Relaxed surfaces of NaAgGa2O4 (P-3m1)

Miller indices refer to the conventional cell with roughly a = 3.0 Å, c = 11.5 Å. A slab's termination, or an adsorbate's site, needn't be the most stable one. Unless it was free, the lattice is the bulk crystal's, which may come from another functional.

A (01-12) slab (5 Ag, 10 Ga, 5 Na and 20 O atoms), relaxed in r2SCAN:
40
Lattice="2.9804 0 0 0 12.6291 0 0 0 25.9621" pbc="T T F"
O 0 7.188 7.518
Ga 1.49 8.269 8.007
Na 1.49 11.49 8.033
O 0 9.67 8.181
Ag 0 5.22 8.253
O 0 0.723 8.367
Ga 1.49 1.867 8.815
O 0 3.224 9.005
O 1.49 8.235 9.938
Ga 0 9.525 10.204
O 1.49 10.822 10.523
Na 0 12.563 10.618
Ag 1.49 6.271 10.652
O 1.49 1.755 10.76
Ga 0 3.092 11.053
O 1.49 4.323 11.409
O 0 9.332 12.202
Ga 1.49 10.581 12.552
O 0 11.895 12.891
Na 1.49 1.055 12.981
Ag 0 7.37 12.981
O 0 2.844 13.071
Ga 1.49 4.158 13.41
O 0 5.407 13.76
O 1.49 10.416 14.554
Ga 0 11.647 14.909
O 1.49 0.355 15.202
Na 0 2.176 15.344
Ag 1.49 8.468 15.311
O 1.49 3.917 15.439
Ga 0 5.214 15.758
O 1.49 6.504 16.024
O 0 11.515 16.957
Ga 1.49 0.243 17.147
O 0 1.387 17.595
Ag 0 9.519 17.709
O 0 5.069 17.781
Na 1.49 3.249 17.929
Ga 1.49 6.471 17.955
O 0 7.551 18.444

A (01-11) slab (10 Ag, 20 Ga, 10 Na and 40 O atoms), relaxed in r2SCAN:
80
Lattice="5.9607 0 0 -1.4902 11.8113 0 0 0 27.4135" pbc="T T F"
Na 0.001 0.32 7.097
O 1.456 1.842 7.86
O 4.506 1.841 7.86
O 1.49 8.226 8.248
O 4.47 8.223 8.253
Ga 2.981 2.754 8.52
Ga 0 2.854 8.572
Ag 1.493 6.169 8.654
Ag 4.467 6.167 8.652
Ga 0.003 9.165 8.978
Ga 2.978 9.165 8.978
O 1.5 4.102 9.058
O 4.461 4.101 9.057
O 4.471 10.531 9.334
O 1.49 10.479 9.454
Na 1.519 0.436 9.773
Na 4.443 0.436 9.772
O 2.981 2.247 10.412
O 0 2.262 10.433
O -0.019 8.757 10.859
O 2.999 8.757 10.86
Ga 1.495 3.496 10.989
Ga 4.467 3.496 10.988
Ag -0.006 6.688 11.212
Ag 2.986 6.687 11.212
Ga 1.49 9.957 11.397
Ga 4.471 9.96 11.41
O 0 4.637 11.605
O 2.981 4.633 11.606
O -0.007 11.178 11.947
O 2.987 11.179 11.946
Na 0 1.11 12.422
Na 2.98 1.108 12.424
O 1.492 2.851 12.927
O 4.469 2.852 12.931
O 1.49 9.393 13.299
O 4.47 9.391 13.311
Ga 0.001 4.071 13.508
Ga 2.98 4.07 13.511
Ag 1.49 7.317 13.702
Ag 4.47 7.315 13.712
Ga -0.001 10.56 13.906
Ga 2.981 10.561 13.902
O 1.49 5.24 14.102
O 4.471 5.238 14.115
O 1.492 11.779 14.483
O 4.469 11.781 14.486
Na 1.49 1.71 14.991
Na 4.471 1.713 14.99
O 0.007 3.453 15.466
O 2.974 3.453 15.468
O 0 9.994 15.809
O 2.98 9.998 15.808
Ga 1.49 4.672 16.004
Ga 4.471 4.674 16.016
Ag 0.006 7.943 16.202
Ag 2.975 7.945 16.202
Ga 1.494 11.135 16.425
Ga 4.466 11.135 16.425
O 0.019 5.875 16.554
O 2.962 5.875 16.554
O 1.49 0.558 16.981
O 4.47 0.573 17.001
Na -0.028 2.384 17.641
Na 3.008 2.384 17.641
O 4.471 4.153 17.959
O 1.49 4.1 18.08
Ga -0.003 5.467 18.436
Ga 2.983 5.466 18.435
O 1.5 10.53 18.357
O 4.46 10.53 18.355
Ag 1.493 8.465 18.762
Ag 4.467 8.463 18.76
Ga 0 11.778 18.841
Ga 4.47 0.066 18.893
O 1.49 6.408 19.161
O 4.471 6.406 19.166
O 0.034 0.978 19.554
O 2.945 0.979 19.554
Na 1.49 2.501 20.317

A (01-13) slab (10 Ag, 20 Ga, 10 Na and 40 O atoms), relaxed in r2SCAN:
80
Lattice="5.9607 0 0 -1.4902 13.8854 0 0 0 25.5324" pbc="T T F"
Ag -0.002 4.855 7.745
O 0 0.33 8.291
O 2.98 0.261 8.31
Na -0.001 12.358 8.263
Na 2.981 12.359 8.263
O 1.491 8.022 8.41
O 4.472 8.024 8.41
Ga 1.517 1.526 8.542
Ga 4.443 1.526 8.542
O 2.981 2.841 8.505
O 0 2.868 8.498
Ga 2.98 9.188 8.746
O 1.49 10.565 8.694
O 4.47 10.568 8.693
Ga 0.001 9.182 8.752
Ag 1.52 6.265 9.533
Ag 4.441 6.267 9.534
Ga 2.981 3.152 10.441
O 1.48 1.765 10.492
O 4.481 1.765 10.492
Ga 0 3.117 10.51
O 1.487 4.455 10.62
O 4.474 4.456 10.62
Na 1.49 13.832 10.645
Na 4.47 13.83 10.634
O 0 9.437 10.659
O 2.98 9.436 10.656
Ga 1.49 10.774 10.728
Ga 4.471 10.771 10.727
O -0.002 12.083 10.827
O 2.982 12.083 10.828
Ag 0.001 7.64 11.729
Ag 2.979 7.647 11.732
O 0 3.245 12.533
O 2.981 3.251 12.519
Ga 1.494 4.573 12.634
Ga 4.467 4.573 12.634
O 1.49 10.902 12.722
O 4.47 10.894 12.723
Na 1.49 1.439 12.766
Na 4.471 1.439 12.766
O 0 5.862 12.811
O 2.981 5.87 12.81
Ga -0.004 12.191 12.899
Ga 2.984 12.191 12.899
O 1.49 13.519 12.999
O 4.47 13.513 13.013
Ag 1.489 9.124 13.803
Ag 4.472 9.117 13.8
O 1.492 4.681 14.705
O 4.469 4.681 14.705
Ga 0 5.99 14.804
Ga 2.98 5.993 14.805
Na 0 2.932 14.887
Na 2.98 2.934 14.898
O 1.49 7.328 14.873
O 4.471 7.328 14.876
O 0.003 12.309 14.912
O 2.977 12.308 14.912
O 1.501 1.114 15.041
O 4.46 1.114 15.041
Ga 1.49 13.647 15.023
Ga 4.47 13.612 15.091
Ag -0.03 10.499 16
Ag 3.01 10.497 15.998
O 0 6.199 16.839
O 2.981 6.196 16.839
Ga 1.489 7.582 16.78
Ga 4.471 7.576 16.786
O 0 0.038 17.027
O 2.98 0.011 17.034
Ga 1.463 1.353 16.99
Ga 4.498 1.353 16.99
O 0 8.742 17.122
O 2.979 8.74 17.122
O 2.98 2.548 17.241
O 0 2.617 17.222
Na 1.492 4.406 17.27
Na 4.469 4.405 17.269
Ag 1.493 11.909 17.788

A (01-12) slab (4 Ag, 8 Ga, 4 Na and 16 O atoms), relaxed in r2SCAN:
32
Lattice="2.9804 0 0 0 12.6291 0 0 0 23.6065" pbc="T T F"
O 0 7.196 7.536
Ga 1.49 8.275 8.025
Na 1.49 11.496 8.026
O 0 9.679 8.191
Ag 0 5.221 8.252
O 0 0.719 8.354
Ga 1.49 1.865 8.8
O 0 3.22 8.984
O 1.49 8.251 9.958
Ga 0 9.547 10.209
O 1.49 10.834 10.533
Na 0 12.575 10.61
O 1.49 1.755 10.748
Ag 1.49 6.273 10.65
Ga 0 3.094 11.032
O 1.49 4.312 11.384
O 0 9.372 12.222
Ga 1.49 10.59 12.574
O 0 11.929 12.859
Na 1.49 1.109 12.996
Ag 0 7.411 12.956
O 0 2.85 13.073
Ga 1.49 4.137 13.397
O 0 5.433 13.649
O 1.49 10.465 14.623
Ga 0 11.819 14.806
O 1.49 0.336 15.252
O 1.49 4.005 15.416
Ag 1.49 8.463 15.354
Na 0 2.188 15.581
Ga 0 5.409 15.582
O 1.49 6.488 16.071

A (01-12) slab with H added as an adsorbate (8 Ag, 16 Ga, 1 H, 8 Na and 32 O atoms), relaxed in r2SCAN with the first 36 atoms held:
65
Lattice="5.9607 0 0 0 12.6291 0 0 0 23.6065" pbc="T T F"
O 0 7.196 6.286
O 2.98 7.196 6.286
Ga 1.49 8.275 6.775
Ga 4.471 8.275 6.775
Na 1.49 11.496 6.776
Na 4.471 11.496 6.776
O 0 9.679 6.941
O 2.98 9.679 6.941
Ag 0 5.221 7.002
Ag 2.98 5.221 7.002
O 0 0.719 7.104
O 2.98 0.719 7.104
Ga 1.49 1.865 7.55
Ga 4.471 1.865 7.55
O 0 3.22 7.734
O 2.98 3.22 7.734
O 1.49 8.251 8.708
O 4.471 8.251 8.708
Ga 0 9.547 8.959
Ga 2.98 9.547 8.959
O 1.49 10.834 9.283
O 4.471 10.834 9.283
Ag 1.49 6.273 9.4
Ag 4.471 6.273 9.4
Na 0 12.575 9.36
Na 2.98 12.575 9.36
O 1.49 1.755 9.498
O 4.471 1.755 9.498
Ga 0 3.094 9.782
Ga 2.98 3.094 9.782
O 1.49 4.312 10.134
O 4.471 4.312 10.134
O 0 9.372 10.972
O 2.98 9.372 10.972
Ga 1.49 10.59 11.324
Ga 4.471 10.59 11.324
O 2.985 11.936 11.605
O 5.956 11.936 11.605
Na 1.49 1.09 11.742
Na 4.471 1.094 11.748
Ag 2.986 7.398 11.739
Ag 5.955 7.398 11.739
O 0.008 2.844 11.824
O 2.972 2.844 11.824
Ga 1.49 4.126 12.142
Ga 4.47 4.097 12.14
O 0.006 5.398 12.504
O 2.974 5.398 12.504
O 4.47 10.449 13.376
O 1.49 10.491 13.355
Ga 2.985 11.804 13.553
Ga 5.956 11.804 13.553
O 1.49 0.333 14.012
O 4.471 0.324 14.014
Ag 1.49 8.448 14.011
Ag 4.47 8.367 14.117
O 4.471 3.851 14.178
O 1.49 3.985 14.266
Na 0.008 2.089 14.36
Na 2.972 2.089 14.362
Ga 3.041 5.222 14.414
Ga 5.899 5.222 14.415
O 4.47 6.322 14.998
O 1.49 6.424 15.057
H 1.491 6.629 16.003

A (01-12) slab with H added as an adsorbate (8 Ag, 16 Ga, 1 H, 8 Na and 32 O atoms, net moment 1 μB), relaxed in r2SCAN with the first 36 atoms held:
65
Lattice="5.9607 0 0 0 12.6291 0 0 0 23.6065" pbc="T T F"
O 0 7.196 6.286
O 2.98 7.196 6.286
Ga 1.49 8.275 6.775
Ga 4.471 8.275 6.775
Na 1.49 11.496 6.776
Na 4.471 11.496 6.776
O 0 9.679 6.941
O 2.98 9.679 6.941
Ag 0 5.221 7.002
Ag 2.98 5.221 7.002
O 0 0.719 7.104
O 2.98 0.719 7.104
Ga 1.49 1.865 7.55
Ga 4.471 1.865 7.55
O 0 3.22 7.734
O 2.98 3.22 7.734
O 1.49 8.251 8.708
O 4.471 8.251 8.708
Ga 0 9.547 8.959
Ga 2.98 9.547 8.959
O 1.49 10.834 9.283
O 4.471 10.834 9.283
Ag 1.49 6.273 9.4
Ag 4.471 6.273 9.4
Na 0 12.575 9.36
Na 2.98 12.575 9.36
O 1.49 1.755 9.498
O 4.471 1.755 9.498
Ga 0 3.094 9.782
Ga 2.98 3.094 9.782
O 1.49 4.312 10.134
O 4.471 4.312 10.134
O 0 9.372 10.972
O 2.98 9.372 10.972
Ga 1.49 10.59 11.324
Ga 4.471 10.59 11.324
O 0.002 11.931 11.631
O 2.982 11.929 11.633
Na 4.472 1.122 11.725
Na 1.493 1.124 11.757
O 2.998 2.832 11.789
O 5.946 2.832 11.789
Ag 0.02 7.399 11.809
Ag 2.969 7.399 11.808
Ga 1.494 4.091 12.169
Ga 4.474 4.119 12.16
O 0.01 5.386 12.513
O 2.981 5.386 12.515
O 1.49 10.515 13.34
O 4.473 10.477 13.424
Ga 3.028 11.854 13.569
Ga 5.92 11.855 13.567
H 1.483 9.566 13.674
O 1.495 0.282 14.037
O 4.474 0.379 14.015
O 1.491 3.768 14.083
O 4.475 3.86 14.239
Ag 4.478 8.367 14.165
Na 0.005 2.109 14.391
Na 2.978 2.109 14.392
Ag 1.495 7.81 14.368
Ga 3.002 5.19 14.47
Ga 5.959 5.185 14.469
O 4.482 6.348 14.888
O 1.501 5.923 15.357

A (01-12) slab (8 Ag, 16 Ga, 8 Na and 32 O atoms), relaxed in HSE06+D4 with the first 36 atoms held:
64
Lattice="5.9607 0 0 0 12.6291 0 0 0 23.6065" pbc="T T F"
O 0 7.196 6.286
O 2.98 7.196 6.286
Ga 1.49 8.275 6.775
Ga 4.471 8.275 6.775
Na 1.49 11.496 6.776
Na 4.471 11.496 6.776
O 0 9.679 6.941
O 2.98 9.679 6.941
Ag 0 5.221 7.002
Ag 2.98 5.221 7.002
O 0 0.719 7.104
O 2.98 0.719 7.104
Ga 1.49 1.865 7.55
Ga 4.471 1.865 7.55
O 0 3.22 7.734
O 2.98 3.22 7.734
O 1.49 8.251 8.708
O 4.471 8.251 8.708
Ga 0 9.547 8.959
Ga 2.98 9.547 8.959
O 1.49 10.834 9.283
O 4.471 10.834 9.283
Ag 1.49 6.273 9.4
Ag 4.471 6.273 9.4
Na 0 12.575 9.36
Na 2.98 12.575 9.36
O 1.49 1.755 9.498
O 4.471 1.755 9.498
Ga 0 3.094 9.782
Ga 2.98 3.094 9.782
O 1.49 4.312 10.134
O 4.471 4.312 10.134
O 0 9.372 10.972
O 2.98 9.372 10.972
Ga 1.49 10.59 11.324
Ga 4.471 10.59 11.324
O 0 11.929 11.593
O 2.98 11.929 11.593
Na 1.49 1.12 11.728
Na 4.471 1.12 11.728
Ag 0 7.422 11.684
Ag 2.98 7.422 11.684
O 0 2.86 11.807
O 2.98 2.86 11.807
Ga 1.49 4.149 12.119
Ga 4.471 4.149 12.119
O 0 5.449 12.351
O 2.98 5.449 12.351
O 1.49 10.482 13.356
O 4.471 10.482 13.356
Ga 0 11.839 13.526
Ga 2.98 11.839 13.526
O 1.49 0.348 13.971
O 4.471 0.348 13.971
O 1.49 4.035 14.121
O 4.471 4.035 14.121
Ag 1.49 8.498 14.099
Ag 4.471 8.498 14.099
Na 0 2.213 14.294
Na 2.98 2.213 14.294
Ga 0 5.438 14.272
Ga 2.98 5.438 14.272
O 1.49 6.513 14.753
O 4.471 6.513 14.753

A (01-12) slab with H added as an adsorbate (8 Ag, 16 Ga, 1 H, 8 Na and 32 O atoms), relaxed in HSE06+D4 with the first 36 atoms held:
65
Lattice="5.9607 0 0 0 12.6291 0 0 0 23.6065" pbc="T T F"
O 0 7.196 6.286
O 2.98 7.196 6.286
Ga 1.49 8.275 6.775
Ga 4.471 8.275 6.775
Na 1.49 11.496 6.776
Na 4.471 11.496 6.776
O 0 9.679 6.941
O 2.98 9.679 6.941
Ag 0 5.221 7.002
Ag 2.98 5.221 7.002
O 0 0.719 7.104
O 2.98 0.719 7.104
Ga 1.49 1.865 7.55
Ga 4.471 1.865 7.55
O 0 3.22 7.734
O 2.98 3.22 7.734
O 1.49 8.251 8.708
O 4.471 8.251 8.708
Ga 0 9.547 8.959
Ga 2.98 9.547 8.959
O 1.49 10.834 9.283
O 4.471 10.834 9.283
Ag 1.49 6.273 9.4
Ag 4.471 6.273 9.4
Na 0 12.575 9.36
Na 2.98 12.575 9.36
O 1.49 1.755 9.498
O 4.471 1.755 9.498
Ga 0 3.094 9.782
Ga 2.98 3.094 9.782
O 1.49 4.312 10.134
O 4.471 4.312 10.134
O 0 9.372 10.972
O 2.98 9.372 10.972
Ga 1.49 10.59 11.324
Ga 4.471 10.59 11.324
O 2.985 11.937 11.587
O 5.956 11.937 11.587
Na 1.49 1.096 11.723
Na 4.471 1.1 11.729
Ag 2.984 7.409 11.724
Ag 5.957 7.409 11.724
O 0.008 2.851 11.802
O 2.972 2.851 11.802
Ga 1.49 4.132 12.12
Ga 4.47 4.104 12.114
O 0.005 5.412 12.458
O 2.975 5.412 12.457
O 1.49 10.513 13.337
O 4.47 10.468 13.355
Ga 2.985 11.824 13.52
Ga 5.956 11.824 13.52
O 1.49 0.349 13.979
O 4.471 0.338 13.981
Ag 1.49 8.485 14.031
O 4.471 3.87 14.128
Ag 4.47 8.401 14.126
O 1.49 4.004 14.205
Na 0.007 2.104 14.33
Na 2.973 2.104 14.332
Ga 3.042 5.242 14.357
Ga 5.899 5.242 14.358
O 4.47 6.33 14.942
O 1.49 6.423 15.023
H 1.491 6.598 15.971
